Relaxed point defects in Pd6Ag3Te (P21/m)

Each is one defect in a periodic cell, named by the atoms that it adds and removes. Nearby atoms may have rearranged, and its site needn't be the most stable one. Unless it was free, the lattice is the bulk crystal's, which may come from another functional.

One interstitial N atom (Ag24NPd48Te8), relaxed in r2SCAN with the lattice free:
81
Lattice="8.9554 8.1378 0.0412 -0.493 -8.1378 9.0804 16.9247 -16.2756 18.2433" pbc="T T T"
Pd 1.115 -1.004 1.924
Ag 7.397 3.047 2.739
Pd 0.224 -3.052 3.664
Pd 4.643 -0.976 3.664
Ag 6.478 1.013 4.481
Ag 10.917 3.037 4.675
Pd 3.719 -3.052 5.446
Pd 8.255 -1.023 5.452
Pd 5.55 -5.072 6.239
Pd 5.55 -1.032 6.239
Ag 10.043 1.013 6.43
Pd 7.373 -3.052 7.258
Pd 2.862 -5.086 7.409
Pd 11.893 -0.978 7.501
Te 4.78 -3.052 7.853
Te 13.8 1.046 7.886
Ag 9.029 -5.098 8.25
Ag 9.029 -1.007 8.25
Pd 1.743 -7.097 9.139
Pd 6.246 -5.05 9.06
Pd 15.167 -0.992 9.08
Pd 10.754 -3.052 9.238
Ag 7.925 -7.113 10.027
Ag 7.952 -3.052 10.063
Te 3.138 -9.129 10.349
Te 12.094 -5.114 10.39
Pd 14.002 -3.052 10.738
Pd 5.084 -7.088 10.759
Pd 9.549 -9.167 11.017
Pd 9.578 -5.1 11.046
Ag 6.852 -9.13 11.768
Ag 15.807 -5.113 11.81
Pd 11.322 -7.148 11.99
Pd 11.349 -3.052 12.007
Pd 8.681 -11.19 12.711
Pd 13.168 -9.154 12.791
Pd 8.662 -7.15 12.783
Pd 13.105 -5.128 12.785
Ag 5.82 -11.19 13.428
Ag 14.94 -7.117 13.603
Ag 10.474 -9.152 13.764
Ag 19.43 -5.091 13.805
N 7.816 -11.19 14.494
Pd 12.289 -11.19 14.54
Pd 16.717 -9.138 14.579
Pd 12.236 -7.124 14.564
Pd 16.717 -5.082 14.574
Pd 14.067 -13.24 15.358
Pd 14.067 -9.14 15.358
Ag 9.732 -11.19 15.636
Ag 18.505 -7.117 15.551
Pd 15.812 -11.19 16.321
Pd 15.833 -7.093 16.326
Pd 11.4 -13.265 16.581
Pd 20.28 -9.156 16.572
Te 13.298 -11.19 16.942
Te 22.263 -7.15 17.008
Ag 17.447 -13.23 17.322
Ag 17.447 -9.15 17.322
Pd 14.674 -13.25 18.161
Pd 23.664 -9.192 18.223
Pd 10.206 -15.283 18.261
Pd 19.148 -11.19 18.286
Ag 16.388 -15.267 19.149
Ag 16.365 -11.19 19.108
Te 11.599 -17.309 19.474
Te 20.555 -13.209 19.515
Pd 13.546 -15.292 19.881
Pd 22.518 -11.19 19.953
Pd 18.011 -13.213 20.139
Ag 15.366 -17.289 20.941
Pd 19.784 -15.232 21.111
Pd 19.811 -11.19 21.111
Pd 17.124 -15.23 21.905
Pd 21.63 -13.226 21.912
Ag 14.481 -19.328 22.679
Ag 18.886 -17.279 22.877
Pd 20.698 -15.256 23.686
Pd 25.18 -13.242 23.701
Ag 17.979 -19.328 24.623
Pd 24.295 -15.287 25.448
